Relaxed structures from a DFT study of these cases:
- WF6 adsorbed on a full inhibitor layer of acetic acid (bound by AcOH + NH2* → C2H3O2* + NH3; 4.3 per nm²) on amorphous Si3N4 with 4.3 NH2 and 4.3 NH per nm²
- the reaction WF6 → WF5* + F* at a full inhibitor layer of acetic acid (bound by AcOH + NH2* → C2H3O2* + NH3; 4.3 per nm²) on amorphous Si3N4 with 4.3 NH2 and 4.3 NH per nm²
- the reaction N-H* + WF6 → N-WF5* + HF at a full inhibitor layer of acetic acid (bound by AcOH + NH2* → C2H3O2* + NH3; 4.3 per nm²) on amorphous Si3N4 with 4.3 NH2 and 4.3 NH per nm²
- the reaction [C2H3O2]* + WF6 → F* + [C2H3O2]WF5 at a full inhibitor layer of acetic acid (bound by AcOH + NH2* → C2H3O2* + NH3; 4.3 per nm²) on amorphous Si3N4 with 4.3 NH2 and 4.3 NH per nm²
- WF6 adsorbed on a full inhibitor layer of acetic acid (bound by AcOH + NH2* → C2H3O2* + NH3; 4.3 per nm²), less one molecule per cell, on amorphous Si3N4 with 4.3 NH2 and 4.3 NH per nm²
- the reaction WF6 → WF5* + F* at a full inhibitor layer of acetic acid (bound by AcOH + NH2* → C2H3O2* + NH3; 4.3 per nm²), less one molecule per cell, on amorphous Si3N4 with 4.3 NH2 and 4.3 NH per nm²
- the reaction N-H* + WF6 → N-WF5* + HF at a full inhibitor layer of acetic acid (bound by AcOH + NH2* → C2H3O2* + NH3; 4.3 per nm²), less one molecule per cell, on amorphous Si3N4 with 4.3 NH2 and 4.3 NH per nm²
- the reaction [C2H3O2]* + WF6 → F* + [C2H3O2]WF5 at a full inhibitor layer of acetic acid (bound by AcOH + NH2* → C2H3O2* + NH3; 4.3 per nm²), less one molecule per cell, on amorphous Si3N4 with 4.3 NH2 and 4.3 NH per nm²

They can include metastable forms and reference structures, such as a clean host or a free molecule. Learned potentials proposed many of the starting structures, and made any amorphous part.

A slab (C10H33N41O10Si31), relaxed in r2SCAN+rVV10 with the first 39 atoms held:
125
Lattice="10.7284 0 0 0.5929 10.8538 0 0 0 25" pbc="T T F"
H 2.188 4.547 6
H 5.754 2.33 6.18
H 10.494 4.261 6.169
H 3.997 7.335 6.398
H 6.981 8.052 6.418
H 3.483 2.948 6.589
H 6.258 10.457 6.727
H 5.228 4.859 6.786
Si 1.007 4.577 6.898
H 1.956 8.568 7.009
H 10.335 1.802 7.179
N 3.734 6.919 7.282
Si 5.192 1.868 7.478
N 3.711 2.662 7.536
N 8.811 6.255 7.483
H 2.967 10.382 7.474
N 5.474 0.144 7.553
H 8.732 0.884 7.606
H 11.187 8.916 7.608
N 0.959 6.191 7.706
Si 7.428 7.49 7.714
N 8.138 0.096 7.828
Si 4.791 5.75 7.882
Si 2.231 7.385 7.867
N 10.335 8.554 8.019
N 1.193 3.546 8.275
Si 10.277 6.88 8.401
N 3.258 10.443 8.433
Si 10.619 2.415 8.501
N 6.178 6.616 8.522
Si 6.697 0.455 8.707
N 6.376 2.136 8.839
Si 2.889 3.427 8.774
Si 9.291 9.658 8.783
Si 8.696 4.95 8.914
N 7.897 8.588 8.904
N 9.094 3.269 8.985
N 3.942 4.813 9.137
N 2.371 7.853 9.543
Si 2.26 0.793 9.617
N 0.537 1.142 9.573
Si 3.485 9.26 9.636
Si 7.493 3.038 9.836
N 9.797 5.962 9.789
N 7.269 4.743 9.878
N 3.081 2.263 9.989
N 4.979 8.631 10.018
Si 6.635 8.918 10.034
Si 6.419 6.199 10.212
N 7.106 10.529 10.345
N 9.643 10.505 10.317
Si 3.932 5.092 10.829
N 3.416 10.559 10.81
Si 10.515 0.259 10.902
Si 1.967 7.068 11.104
N 7.05 7.585 11.081
N 5.011 6.29 11.237
N 2.299 5.336 11.274
Si 10.031 5.747 11.449
N 7.774 2.501 11.473
Si 8.422 10.295 11.517
Si 3.668 2.456 11.603
N 4.658 3.799 11.635
Si 4.704 7.941 11.641
N 0.96 9.686 11.629
N 11.112 7.048 11.75
N 10.51 4.104 11.815
N 3.035 7.996 12.14
N 4.749 1.265 12.162
N 10.465 1.361 12.282
Si 9.418 2.763 12.272
Si 1.439 4.23 12.322
Si 4.381 10.712 12.257
Si 10.65 8.559 12.442
N 8.973 8.833 12.374
Si 6.444 1.719 12.499
N 2.217 2.698 12.546
N 8.705 5.988 12.507
Si 7.94 7.485 12.503
H 4.906 4.106 12.573
N 5.255 9.283 12.601
Si 2.145 9.362 12.849
N 7.306 0.31 12.864
Si 1.28 1.391 13.192
N 2.939 10.842 13.311
H 8.758 5.468 13.376
H 5.763 9.23 13.47
H 7.726 0.19 13.778
O 6.282 2.732 13.828
O 9.078 3.184 13.846
O 6.937 7.544 13.848
O 1.308 4.931 13.861
N 0.879 8.785 13.884
O 3.507 5.234 14.19
C 2.36 5.332 14.579
H 0.974 8.09 14.608
O 0.816 1.741 14.732
C 5.712 2.255 14.973
O 5.356 1.11 15.094
C 8.992 2.591 15.059
C 7.128 7.009 15.071
O 8.604 1.463 15.228
O 8.171 6.498 15.407
H 5.087 6.58 15.416
H 4.758 3.979 15.703
C 1.602 1.769 15.847
C 1.982 5.907 15.91
C 5.899 7.121 15.913
C 5.576 3.322 16.007
H 10.449 3.814 15.978
H 0.925 6.16 15.96
H 5.6 8.169 15.986
O 2.27 2.731 16.12
C 9.41 3.526 16.148
H 6.482 3.925 16.059
H 8.826 4.446 16.103
H 2.604 6.776 16.126
H 2.444 10.549 16.067
C 1.469 0.528 16.662
H 2.193 5.144 16.663
H 0.411 0.326 16.841
H 6.082 6.711 16.902
H 5.341 2.876 16.969
H 9.3 3.046 17.117
H 2.021 0.618 17.593

A slab (C10F6H33N41O10Si31W), relaxed in r2SCAN+rVV10 with the first 39 atoms held:
132
Lattice="10.7284 0 0 0.5929 10.8538 0 0 0 27.5" pbc="T T F"
H 2.188 4.547 6
H 5.754 2.33 6.18
H 10.494 4.261 6.169
H 3.997 7.335 6.398
H 6.981 8.052 6.417
H 3.483 2.948 6.589
H 6.258 10.457 6.727
H 5.228 4.859 6.786
Si 1.007 4.577 6.898
H 1.956 8.568 7.009
H 10.335 1.802 7.178
N 3.734 6.919 7.282
Si 5.192 1.868 7.478
N 3.711 2.662 7.536
N 8.811 6.255 7.483
H 2.967 10.382 7.474
N 5.474 0.144 7.553
H 8.732 0.884 7.605
H 11.187 8.916 7.608
N 0.959 6.191 7.706
Si 7.428 7.49 7.714
N 8.138 0.096 7.828
Si 4.791 5.75 7.882
Si 2.231 7.385 7.867
N 10.335 8.554 8.019
N 1.193 3.546 8.275
Si 10.277 6.88 8.401
N 3.258 10.443 8.433
Si 10.619 2.415 8.501
N 6.178 6.616 8.522
Si 6.697 0.455 8.707
N 6.376 2.136 8.839
Si 2.889 3.427 8.774
Si 9.291 9.658 8.783
Si 8.696 4.95 8.914
N 7.897 8.588 8.904
N 9.094 3.269 8.985
N 3.942 4.813 9.137
N 2.371 7.853 9.543
Si 2.234 0.8 9.615
N 0.523 1.128 9.618
Si 3.457 9.27 9.64
Si 7.489 3.039 9.834
N 9.796 5.973 9.792
N 7.268 4.748 9.881
N 3.09 2.257 9.978
N 4.972 8.694 9.998
Si 6.628 8.937 10.011
Si 6.39 6.192 10.203
N 7.159 10.535 10.32
N 9.755 10.405 10.354
Si 3.905 5.102 10.827
N 3.314 10.551 10.83
Si 10.568 0.208 11.048
Si 1.962 7.097 11.109
N 6.934 7.609 11.093
N 4.972 6.306 11.201
N 2.275 5.367 11.257
N 7.778 2.488 11.458
Si 10.018 5.758 11.457
Si 8.452 10.282 11.488
Si 3.688 2.478 11.584
N 4.664 3.83 11.635
Si 4.744 7.963 11.609
N 10.504 4.126 11.82
N 11.111 7.066 11.766
N 4.778 1.268 12.084
N 3.047 8.038 12.084
N 0.854 9.684 12.191
Si 4.372 10.758 12.246
N 10.503 1.407 12.311
Si 9.423 2.772 12.267
Si 1.437 4.265 12.317
N 8.868 8.8 12.281
Si 6.47 1.701 12.5
N 2.237 2.753 12.507
N 8.682 6.019 12.491
Si 7.851 7.477 12.501
H 4.928 4.131 12.573
Si 10.489 8.44 12.568
N 5.204 9.311 12.626
N 7.405 0.334 12.834
Si 2.328 9.354 13.026
Si 1.323 1.477 13.211
H 8.461 5.319 13.19
N 2.384 0.101 13.306
H 5.794 9.309 13.445
O 8.998 3.246 13.789
H 8.12 10.825 13.768
O 6.24 2.616 13.881
O 1.338 4.88 13.893
O 6.988 7.651 13.917
O 3.46 5.599 14.086
F 10.483 8.06 14.123
O 6.583 5.513 14.468
C 2.39 5.327 14.596
H 2.848 7.759 14.606
O 0.798 1.901 14.731
C 6.476 6.685 14.722
N 2.327 8.639 14.651
O 5.466 0.785 14.94
C 5.738 1.961 14.975
C 8.861 2.787 15.056
O 8.627 1.644 15.333
F 0.564 10.318 15.495
O 2.786 2.527 15.553
H 5.121 8.055 15.63
C 1.633 2.234 15.742
H 9.901 4.483 15.806
H 5.335 3.845 15.884
H 8.15 4.598 15.86
C 5.817 7.269 15.924
C 8.991 3.921 16.023
C 2.126 5.454 16.058
C 5.621 2.836 16.174
H 1.072 5.603 16.277
W 1.79 9.278 16.385
F 3.033 10.655 16.407
H 2.473 4.529 16.519
H 2.718 6.259 16.478
H 5.301 6.496 16.485
H 6.575 7.748 16.548
H 6.602 2.876 16.651
F 0.567 7.939 16.769
H 4.906 2.399 16.861
H 8.987 3.558 17.046
H 10.769 1.652 17.067
C 0.96 2.232 17.079
F 3.079 8.222 17.205
H 0.724 3.262 17.352
H 1.653 1.841 17.82
F 1.216 10.035 18.016

A slab (C10H33N41O10Si31), relaxed in r2SCAN+rVV10 with the first 39 atoms held:
125
Lattice="10.7284 0 0 0.5929 10.8538 0 0 0 25" pbc="T T F"
H 2.188 4.547 6
H 5.754 2.33 6.18
H 10.494 4.261 6.169
H 3.997 7.335 6.398
H 6.981 8.052 6.418
H 3.483 2.948 6.589
H 6.258 10.457 6.727
H 5.228 4.859 6.786
Si 1.007 4.577 6.898
H 1.956 8.568 7.009
H 10.335 1.802 7.179
N 3.734 6.919 7.282
Si 5.192 1.868 7.478
N 3.711 2.662 7.536
N 8.811 6.255 7.483
H 2.967 10.382 7.474
N 5.474 0.144 7.553
H 8.732 0.884 7.606
H 11.187 8.916 7.608
N 0.959 6.191 7.706
Si 7.428 7.49 7.714
N 8.138 0.096 7.828
Si 4.791 5.75 7.882
Si 2.231 7.385 7.867
N 10.335 8.554 8.019
N 1.193 3.546 8.275
Si 10.277 6.88 8.401
N 3.258 10.443 8.433
Si 10.619 2.415 8.501
N 6.178 6.616 8.522
Si 6.697 0.455 8.707
N 6.376 2.136 8.839
Si 2.889 3.427 8.774
Si 9.291 9.658 8.783
Si 8.696 4.95 8.914
N 7.897 8.588 8.904
N 9.094 3.269 8.985
N 3.942 4.813 9.137
N 2.371 7.853 9.543
Si 2.26 0.793 9.617
N 0.537 1.142 9.573
Si 3.484 9.26 9.636
Si 7.493 3.038 9.836
N 9.796 5.962 9.789
N 7.269 4.744 9.878
N 3.081 2.263 9.989
N 4.978 8.63 10.018
Si 6.634 8.919 10.034
Si 6.419 6.199 10.212
N 7.105 10.529 10.345
N 9.643 10.505 10.316
Si 3.932 5.091 10.829
N 3.416 10.559 10.81
Si 10.515 0.26 10.902
Si 1.968 7.068 11.103
N 7.047 7.587 11.083
N 5.01 6.29 11.237
N 2.299 5.336 11.272
Si 10.031 5.747 11.45
N 7.774 2.503 11.473
Si 8.422 10.295 11.517
Si 3.669 2.455 11.602
N 4.659 3.798 11.633
Si 4.706 7.941 11.642
N 0.96 9.686 11.628
N 0.384 7.048 11.749
N 10.51 4.105 11.818
N 3.035 7.995 12.141
N 4.749 1.264 12.162
N 10.465 1.361 12.282
Si 9.418 2.763 12.274
Si 1.44 4.23 12.321
Si 4.38 10.712 12.259
Si 10.65 8.559 12.44
N 8.973 8.832 12.371
Si 6.444 1.719 12.5
N 2.217 2.698 12.545
N 8.706 5.99 12.508
Si 7.94 7.486 12.503
H 4.906 4.103 12.572
N 5.253 9.283 12.604
Si 2.145 9.362 12.849
N 7.303 0.308 12.864
Si 1.281 1.392 13.191
N 2.937 10.843 13.311
H 8.749 5.473 13.38
H 5.784 9.239 13.46
H 7.734 0.202 13.775
O 6.284 2.732 13.827
O 9.079 3.176 13.851
O 1.315 4.936 13.86
O 6.948 7.553 13.856
N 0.877 8.785 13.883
O 3.518 5.223 14.178
C 2.373 5.334 14.57
H 0.974 8.087 14.605
O 0.814 1.743 14.729
C 5.718 2.253 14.974
O 5.365 1.107 15.095
C 9.009 2.57 15.059
C 7.084 6.953 15.055
O 8.609 1.445 15.221
O 8.077 6.343 15.376
H 5.052 6.541 15.419
H 4.774 3.986 15.698
C 1.59 1.78 15.851
H 10.46 3.839 15.932
C 2.009 5.925 15.898
C 5.858 7.115 15.891
H 5.551 8.163 15.909
C 5.582 3.319 16.009
H 0.947 6.158 15.966
O 2.267 2.738 16.114
H 6.494 3.914 16.068
H 2.615 6.812 16.084
H 2.474 10.576 16.124
C 9.452 3.487 16.153
H 8.815 4.373 16.176
C 1.435 0.551 16.681
H 2.253 5.184 16.662
H 0.375 0.319 16.794
H 6.037 6.75 16.898
H 5.335 2.873 16.968
H 9.423 2.969 17.108
H 1.928 0.669 17.641

A slab (C10F6H33N41O10Si31W), relaxed in r2SCAN+rVV10 with the first 39 atoms held:
132
Lattice="10.7284 0 0 0.5929 10.8538 0 0 0 27.5" pbc="T T F"
H 2.188 4.547 6
H 5.754 2.33 6.18
H 10.494 4.261 6.169
H 3.997 7.335 6.398
H 6.981 8.052 6.417
H 3.483 2.948 6.589
H 6.258 10.457 6.727
H 5.228 4.859 6.786
Si 1.007 4.577 6.898
H 1.956 8.568 7.009
H 10.335 1.802 7.178
N 3.734 6.919 7.282
Si 5.192 1.868 7.478
N 3.711 2.662 7.536
N 8.811 6.255 7.483
H 2.967 10.382 7.474
N 5.474 0.144 7.553
H 8.732 0.884 7.605
H 11.187 8.916 7.608
N 0.959 6.191 7.706
Si 7.428 7.49 7.714
N 8.138 0.096 7.828
Si 4.791 5.75 7.882
Si 2.231 7.385 7.867
N 10.335 8.554 8.019
N 1.193 3.546 8.275
Si 10.277 6.88 8.401
N 3.258 10.443 8.433
Si 10.619 2.415 8.501
N 6.178 6.616 8.522
Si 6.697 0.455 8.707
N 6.376 2.136 8.839
Si 2.889 3.427 8.774
Si 9.291 9.658 8.783
Si 8.696 4.95 8.914
N 7.897 8.588 8.904
N 9.094 3.269 8.985
N 3.942 4.813 9.137
N 2.371 7.853 9.543
Si 2.259 0.795 9.608
N 0.542 1.148 9.57
Si 3.481 9.258 9.641
Si 7.486 3.043 9.827
N 9.803 5.965 9.774
N 7.26 4.75 9.859
N 3.078 2.264 9.986
N 4.994 8.652 10
Si 6.651 8.918 10.045
Si 6.431 6.217 10.252
N 7.106 10.538 10.335
N 9.65 10.542 10.29
Si 3.926 5.086 10.824
N 3.392 10.563 10.81
Si 10.525 0.256 10.889
Si 1.986 7.079 11.13
N 4.993 6.283 11.217
N 6.942 7.658 11.234
N 2.302 5.34 11.297
Si 10.006 5.744 11.427
N 7.761 2.486 11.461
Si 8.433 10.294 11.473
Si 3.653 2.455 11.598
N 4.65 3.793 11.64
Si 4.822 7.954 11.637
N 0.96 9.67 11.604
N 10.499 4.095 11.782
N 11.11 7.03 11.778
N 4.73 1.252 12.137
N 3.092 8.021 12.144
Si 9.409 2.761 12.234
N 10.446 1.353 12.274
Si 1.419 4.224 12.312
N 8.564 5.875 12.342
N 8.968 8.831 12.253
Si 4.326 10.725 12.271
Si 10.637 8.561 12.433
Si 6.42 1.701 12.466
N 2.2 2.692 12.541
H 4.893 4.105 12.577
Si 8.026 7.457 12.718
N 5.219 9.322 12.701
N 7.249 0.26 12.845
Si 2.139 9.356 12.836
H 6.182 9.634 12.825
Si 1.252 1.396 13.194
H 8.691 5.336 13.196
N 2.899 10.851 13.317
H 7.784 0.246 13.71
O 6.268 2.697 13.814
O 9.049 3.204 13.806
O 6.517 7.285 13.759
O 1.22 4.888 13.859
N 0.868 8.804 13.87
F 8.819 7.418 14.238
O 3.403 5.1 14.318
C 2.241 5.239 14.642
H 0.92 8.122 14.612
O 0.774 1.783 14.721
H 4.189 7.119 14.692
C 6.11 7.974 14.717
C 5.584 2.269 14.912
O 5.123 1.158 15.003
C 8.912 2.619 15.006
O 8.611 1.461 15.166
O 6.866 8.908 15.248
C 4.814 7.705 15.361
H 5.737 4.299 15.608
H 4.355 8.647 15.657
C 1.452 1.703 15.899
H 0.765 6.172 15.898
H 2.168 10.448 15.91
C 5.502 3.307 15.986
H 8.591 4.502 15.965
C 1.79 5.811 15.953
C 9.179 3.594 16.11
H 10.23 3.885 16.058
F 9.379 9.493 16.097
O 2.058 2.648 16.331
H 2.465 6.602 16.276
H 5.004 7.118 16.267
H 4.502 3.286 16.414
C 1.264 0.393 16.586
H 1.839 5.005 16.689
H 0.197 0.245 16.766
H 6.214 3.03 16.767
F 6.828 0.158 16.911
W 7.766 9.217 16.912
F 8.026 7.383 17.002
H 8.962 3.145 17.076
H 1.825 0.366 17.516
F 6.15 8.966 17.796
F 8.574 9.331 18.561

A slab (C8FH30N41O8Si31), relaxed in r2SCAN+rVV10 with the first 39 atoms held:
119
Lattice="10.7284 0 0 0.5929 10.8538 0 0 0 27.5" pbc="T T F"
H 2.188 4.547 6
H 5.754 2.33 6.18
H 10.494 4.261 6.169
H 3.997 7.335 6.398
H 6.981 8.052 6.417
H 3.483 2.948 6.589
H 6.258 10.457 6.727
H 5.228 4.859 6.786
Si 1.007 4.577 6.898
H 1.956 8.568 7.009
H 10.335 1.802 7.178
N 3.734 6.919 7.282
Si 5.192 1.868 7.478
N 3.711 2.662 7.536
N 8.811 6.255 7.483
H 2.967 10.382 7.474
N 5.474 0.144 7.553
H 8.732 0.884 7.605
H 11.187 8.916 7.608
N 0.959 6.191 7.706
Si 7.428 7.49 7.714
N 8.138 0.096 7.828
Si 4.791 5.75 7.882
Si 2.231 7.385 7.867
N 10.335 8.554 8.019
N 1.193 3.546 8.275
Si 10.277 6.88 8.401
N 3.258 10.443 8.433
Si 10.619 2.415 8.501
N 6.178 6.616 8.522
Si 6.697 0.455 8.707
N 6.376 2.136 8.839
Si 2.889 3.427 8.774
Si 9.291 9.658 8.783
Si 8.696 4.95 8.914
N 7.897 8.588 8.904
N 9.094 3.269 8.985
N 3.942 4.813 9.137
N 2.371 7.853 9.543
Si 2.26 0.792 9.619
N 0.537 1.144 9.576
Si 3.484 9.259 9.637
Si 7.493 3.038 9.835
N 9.796 5.96 9.791
N 7.27 4.744 9.881
N 3.08 2.261 9.986
N 4.978 8.632 10.024
Si 6.634 8.918 10.035
Si 6.418 6.199 10.212
N 7.103 10.53 10.345
N 9.641 10.513 10.316
Si 3.932 5.087 10.829
N 3.417 10.556 10.811
Si 10.515 0.262 10.904
Si 1.967 7.064 11.101
N 7.046 7.585 11.079
N 5.01 6.287 11.237
N 2.298 5.332 11.267
N 7.775 2.503 11.471
Si 10.031 5.751 11.456
Si 8.42 10.301 11.517
Si 3.668 2.451 11.598
N 4.663 3.792 11.628
Si 4.704 7.936 11.642
N 0.963 9.687 11.621
N 11.112 7.052 11.742
N 10.51 4.108 11.826
N 3.033 7.99 12.142
N 4.752 1.258 12.15
N 10.465 1.359 12.292
Si 9.421 2.76 12.268
Si 1.445 4.232 12.329
Si 4.387 10.704 12.26
Si 10.65 8.562 12.433
N 8.975 8.838 12.362
Si 6.439 1.722 12.498
N 2.218 2.694 12.543
N 8.722 6.019 12.531
Si 7.932 7.503 12.505
H 4.881 4.104 12.572
N 5.263 9.27 12.615
Si 2.144 9.36 12.845
N 7.302 0.314 12.868
Si 1.285 1.391 13.202
H 8.606 5.362 13.29
N 2.939 10.839 13.308
H 5.711 9.203 13.518
H 7.746 0.21 13.774
O 6.273 2.74 13.825
O 9.05 3.205 13.831
F 7.051 7.553 13.84
O 1.348 4.96 13.857
N 0.875 8.788 13.877
O 3.573 5.074 14.132
C 2.453 5.299 14.538
H 0.974 8.088 14.597
O 0.836 1.795 14.734
C 5.605 2.327 14.94
C 8.93 2.63 15.047
O 5.157 1.213 15.058
O 8.614 1.482 15.223
H 5.614 4.384 15.568
C 2.177 6.004 15.831
H 2.694 6.965 15.823
H 2.563 0.018 15.862
C 1.593 1.88 15.869
C 5.531 3.387 15.992
H 10.278 3.91 16.049
H 8.626 4.517 15.994
H 1.112 6.141 16.006
C 9.229 3.617 16.131
O 1.932 2.953 16.294
C 1.874 0.564 16.51
H 4.593 3.278 16.535
H 2.598 5.406 16.639
H 1.546 10.836 16.572
H 6.353 3.215 16.691
H 9.039 3.177 17.106
H 2.321 0.712 17.489

A molecule (C2F5H3O2W), relaxed in r2SCAN+rVV10:
13
C2F5H3O2W
C 0.336 0.624 -1.891
C -0.454 -0.571 -1.487
O -0.345 -0.819 -0.112
O -1.12 -1.288 -2.157
H -0.059 1.506 -1.383
H 0.278 0.751 -2.968
H 1.373 0.509 -1.57
W -0.064 -0.249 1.624
F 0.273 0.474 3.29
F 1.633 0.34 1.152
F 0.648 -1.868 2.137
F -0.781 1.398 1.153
F -1.718 -0.805 2.212

A molecule (C2F5H3O2W), relaxed in r2SCAN+rVV10:
13
C2F5H3O2W
C -0.257 -1.302 -1.977
C -0.092 -0.49 -0.756
O 0.493 -0.923 0.287
O -0.537 0.695 -0.645
H 0.594 -1.967 -2.104
H -0.395 -0.66 -2.844
H -1.152 -1.917 -1.853
W 0.186 0.905 1.365
F -0.028 1.717 3.016
F 1.741 1.412 0.516
F 1.297 -0.118 2.432
F -0.427 2.582 0.882
F -1.422 0.066 1.681

A slab (C8F6H32N42O8Si31W), relaxed in r2SCAN+rVV10 with the first 39 atoms held:
128
Lattice="10.7284 0 0 0.5929 10.8538 0 0 0 25" pbc="T T F"
H 2.188 4.547 6
H 5.754 2.33 6.18
H 10.494 4.261 6.169
H 3.997 7.335 6.398
H 6.981 8.052 6.418
H 3.483 2.948 6.589
H 6.258 10.457 6.727
H 5.228 4.859 6.786
Si 1.007 4.577 6.898
H 1.956 8.568 7.009
H 10.335 1.802 7.179
N 3.734 6.919 7.282
Si 5.192 1.868 7.478
N 3.711 2.662 7.536
N 8.811 6.255 7.483
H 2.967 10.382 7.474
N 5.474 0.144 7.553
H 8.732 0.884 7.606
H 11.187 8.916 7.608
N 0.959 6.191 7.706
Si 7.428 7.49 7.714
N 8.138 0.096 7.828
Si 4.791 5.75 7.882
Si 2.231 7.385 7.867
N 10.335 8.554 8.019
N 1.193 3.546 8.275
Si 10.277 6.88 8.401
N 3.258 10.443 8.433
Si 10.619 2.415 8.501
N 6.178 6.616 8.522
Si 6.697 0.455 8.707
N 6.376 2.136 8.839
Si 2.889 3.427 8.774
Si 9.291 9.658 8.783
Si 8.696 4.95 8.914
N 7.897 8.588 8.904
N 9.094 3.269 8.985
N 3.942 4.813 9.137
N 2.371 7.853 9.543
Si 2.255 0.792 9.62
N 0.534 1.136 9.566
Si 3.483 9.263 9.635
Si 7.487 3.036 9.845
N 9.799 5.96 9.788
N 7.271 4.746 9.881
N 3.086 2.255 9.984
N 4.975 8.64 10.029
Si 6.635 8.92 10.034
Si 6.419 6.2 10.214
N 7.109 10.53 10.337
N 9.653 10.503 10.321
Si 3.944 5.08 10.831
N 3.386 10.548 10.824
Si 10.509 0.293 10.917
Si 1.982 7.05 11.088
N 7.036 7.592 11.088
N 5.008 6.29 11.236
N 2.31 5.332 11.263
Si 10.037 5.73 11.449
N 7.752 2.489 11.475
Si 8.422 10.31 11.512
Si 3.678 2.448 11.599
N 4.681 3.783 11.616
Si 4.709 7.939 11.646
N 0.395 7.045 11.723
N 0.924 9.711 11.696
N 10.535 4.116 11.844
N 3.022 7.991 12.142
N 4.739 1.246 12.171
N 10.489 1.392 12.273
Si 9.393 2.771 12.341
Si 1.46 4.234 12.331
Si 4.364 10.709 12.278
Si 10.619 8.534 12.378
N 8.959 8.831 12.363
Si 6.441 1.718 12.519
N 2.234 2.7 12.534
N 8.72 6.001 12.501
Si 7.925 7.477 12.514
H 4.919 4.083 12.56
N 5.236 9.276 12.627
Si 2.155 9.363 12.836
N 7.337 0.328 12.865
Si 1.284 1.419 13.201
N 2.904 10.838 13.329
H 8.69 5.451 13.354
H 5.71 9.206 13.517
O 6.192 2.727 13.838
H 8.043 10.806 13.794
N 8.932 3.027 13.946
O 1.452 4.897 13.902
O 6.984 7.574 13.888
N 0.909 8.567 13.915
O 3.68 5.186 14.053
H 8.127 3.566 14.219
H 1.178 7.615 14.158
F 10.268 10.564 14.524
C 2.591 5.137 14.585
O 0.756 1.87 14.718
H 9.625 2.933 14.67
C 5.822 2.15 15.022
O 7.425 5.681 15.035
C 6.883 6.755 14.967
O 5.68 0.957 15.129
F 9.608 7.789 15.143
O 2.785 2.181 15.633
H 5.04 7.586 15.604
H 5.055 3.984 15.748
C 1.589 2.12 15.759
W 10.622 9.24 15.793
F 1.491 10.209 15.895
C 6.025 7.368 16.023
C 5.667 3.156 16.107
C 2.392 5.33 16.055
F 8.864 9.745 16.208
H 6.648 3.574 16.345
H 1.344 5.377 16.331
H 6.464 8.318 16.335
H 2.895 6.242 16.372
F 0.93 7.784 16.37
H 2.876 4.49 16.555
H 10.83 3.128 16.906
H 5.931 6.695 16.87
C 0.834 2.327 17.033
H 5.225 2.685 16.98
H 0.285 1.417 17.28
F 10.7 9.591 17.619
H 1.519 2.573 17.838

A slab (C8F6H32N42O8Si31W), relaxed in r2SCAN+rVV10 with the first 39 atoms held:
128
Lattice="10.7284 0 0 0.5929 10.8538 0 0 0 25" pbc="T T F"
H 2.188 4.547 6
H 5.754 2.33 6.18
H 10.494 4.261 6.169
H 3.997 7.335 6.398
H 6.981 8.052 6.418
H 3.483 2.948 6.589
H 6.258 10.457 6.727
H 5.228 4.859 6.786
Si 1.007 4.577 6.898
H 1.956 8.568 7.009
H 10.335 1.802 7.179
N 3.734 6.919 7.282
Si 5.192 1.868 7.478
N 3.711 2.662 7.536
N 8.811 6.255 7.483
H 2.967 10.382 7.474
N 5.474 0.144 7.553
H 8.732 0.884 7.606
H 11.187 8.916 7.608
N 0.959 6.191 7.706
Si 7.428 7.49 7.714
N 8.138 0.096 7.828
Si 4.791 5.75 7.882
Si 2.231 7.385 7.867
N 10.335 8.554 8.019
N 1.193 3.546 8.275
Si 10.277 6.88 8.401
N 3.258 10.443 8.433
Si 10.619 2.415 8.501
N 6.178 6.616 8.522
Si 6.697 0.455 8.707
N 6.376 2.136 8.839
Si 2.889 3.427 8.774
Si 9.291 9.658 8.783
Si 8.696 4.95 8.914
N 7.897 8.588 8.904
N 9.094 3.269 8.985
N 3.942 4.813 9.137
N 2.371 7.853 9.543
Si 2.255 0.792 9.62
N 0.535 1.137 9.568
Si 3.484 9.262 9.635
Si 7.488 3.036 9.845
N 9.799 5.959 9.789
N 7.271 4.746 9.882
N 3.086 2.255 9.985
N 4.976 8.639 10.029
Si 6.635 8.92 10.034
Si 6.419 6.2 10.213
N 7.11 10.529 10.337
N 9.653 10.503 10.321
Si 3.943 5.08 10.831
N 3.389 10.548 10.823
Si 10.51 0.293 10.918
Si 1.981 7.05 11.087
N 7.038 7.591 11.087
N 5.008 6.29 11.236
N 2.309 5.332 11.264
Si 10.037 5.73 11.449
N 7.752 2.489 11.475
Si 8.422 10.31 11.512
Si 3.677 2.448 11.6
N 4.679 3.784 11.619
Si 4.707 7.939 11.646
N 0.394 7.045 11.724
N 0.923 9.711 11.698
N 10.533 4.116 11.844
N 3.021 7.99 12.143
N 4.74 1.246 12.172
N 10.49 1.392 12.274
Si 9.392 2.77 12.34
Si 1.459 4.234 12.332
Si 4.364 10.709 12.278
Si 10.618 8.534 12.379
N 8.958 8.832 12.364
Si 6.441 1.719 12.519
N 2.232 2.7 12.536
N 8.719 6 12.501
Si 7.924 7.477 12.514
H 4.921 4.085 12.562
N 5.236 9.275 12.627
Si 2.155 9.361 12.836
N 7.334 0.327 12.865
Si 1.284 1.417 13.202
N 2.904 10.837 13.328
H 8.697 5.459 13.36
H 5.705 9.204 13.519
O 6.192 2.732 13.835
H 8.058 10.816 13.796
N 8.932 3.016 13.948
O 1.448 4.895 13.904
O 6.983 7.572 13.888
N 0.91 8.564 13.913
O 3.674 5.196 14.063
H 8.146 3.581 14.224
H 1.181 7.612 14.153
F 10.273 10.561 14.546
C 2.585 5.129 14.593
O 0.758 1.862 14.724
H 9.629 2.912 14.668
C 5.824 2.161 15.022
O 7.443 5.692 15.048
C 6.9 6.765 14.977
O 5.691 0.968 15.137
F 9.598 7.805 15.139
O 2.789 2.165 15.637
H 5.058 7.575 15.638
H 5.089 4.017 15.731
C 1.594 2.097 15.766
W 10.642 9.23 15.805
F 1.521 10.184 15.887
C 6.058 7.388 16.039
C 5.669 3.172 16.102
C 2.383 5.29 16.066
H 1.334 5.302 16.344
F 0.934 7.749 16.35
H 6.484 8.356 16.314
F 8.899 9.749 16.265
H 6.656 3.561 16.364
H 2.859 6.21 16.4
H 2.892 4.455 16.55
H 10.749 2.972 16.921
H 5.998 6.737 16.905
C 0.844 2.268 17.049
H 5.197 2.712 16.965
H 0.413 1.306 17.333
F 10.761 9.56 17.635
H 1.515 2.607 17.833
